Relaxed surfaces of ReSiGa (P4/nmm)

Miller indices refer to the conventional cell with roughly a = 3.2 Å, c = 8.1 Å. A slab's termination, or an adsorbate's site, needn't be the most stable one. Unless it was free, the lattice is the bulk crystal's, which may come from another functional.

A (001) slab (4 Ga, 4 Re and 4 Si atoms), relaxed in r2SCAN:
12
Lattice="3.1891 0 0 0 3.1891 0 0 0 29.1932" pbc="T T F"
Ga 2.392 2.392 7.262
Re 0.797 0.797 8.773
Si 2.392 2.392 9.911
Si 0.797 0.797 11.259
Re 2.392 2.392 12.425
Ga 0.797 0.797 13.905
Ga 2.392 2.392 15.288
Re 0.797 0.797 16.768
Si 2.392 2.392 17.935
Si 0.797 0.797 19.282
Re 2.392 2.392 20.42
Ga 0.797 0.797 21.931

A (110) slab (10 Ga, 10 Re and 10 Si atoms), relaxed in r2SCAN:
30
Lattice="4.5101 0 0 0 8.0252 0 0 0 23.5402" pbc="T T F"
Ga 2.255 3.323 7.098
Ga 0 4.702 7.098
Si 2.255 0.686 7.308
Si 0 7.339 7.308
Re 0 1.833 7.371
Re 2.255 6.192 7.371
Si 0 0.679 9.528
Re 2.255 1.851 9.547
Ga 0 3.34 9.473
Ga 2.255 4.686 9.473
Re 0 6.174 9.547
Si 2.255 7.346 9.528
Si 2.255 0.676 11.77
Re 0 1.861 11.77
Ga 2.255 3.353 11.77
Ga 0 4.673 11.77
Re 2.255 6.165 11.77
Si 0 7.35 11.77
Si 0 0.679 14.012
Re 2.255 1.851 13.993
Re 0 6.174 13.993
Si 2.255 7.346 14.012
Ga 0 3.34 14.067
Ga 2.255 4.686 14.067
Si 2.255 0.686 16.232
Re 0 1.833 16.169
Re 2.255 6.192 16.169
Si 0 7.339 16.232
Ga 2.255 3.323 16.442
Ga 0 4.702 16.442

A (103) slab (10 Ga, 10 Re and 10 Si atoms), relaxed in r2SCAN:
30
Lattice="3.1891 0 0 0 12.4875 0 0 0 24.7873" pbc="T T F"
Ga 0.797 0.016 7.38
Si 0.797 3.965 7.448
Re 2.392 2.085 7.564
Ga 2.392 7.722 8.929
Ga 0.797 9.982 9.208
Re 0.797 5.644 9.266
Si 0.797 1.683 9.435
Si 2.392 3.762 9.398
Re 2.392 12.223 9.534
Ga 0.797 7.61 11.223
Re 0.797 3.278 11.337
Ga 2.392 5.488 11.372
Re 2.392 9.777 11.425
Si 0.797 11.728 11.378
Si 2.392 1.324 11.469
Si 0.797 9.261 13.318
Re 0.797 0.809 13.362
Ga 0.797 5.098 13.415
Si 2.392 11.345 13.409
Re 2.392 7.307 13.451
Ga 2.392 2.976 13.564
Re 0.797 10.85 15.254
Si 0.797 6.824 15.39
Si 2.392 8.903 15.353
Re 2.392 4.941 15.522
Ga 2.392 0.604 15.579
Ga 0.797 2.864 15.859
Re 0.797 8.5 17.224
Si 2.392 6.621 17.34
Ga 2.392 10.569 17.408
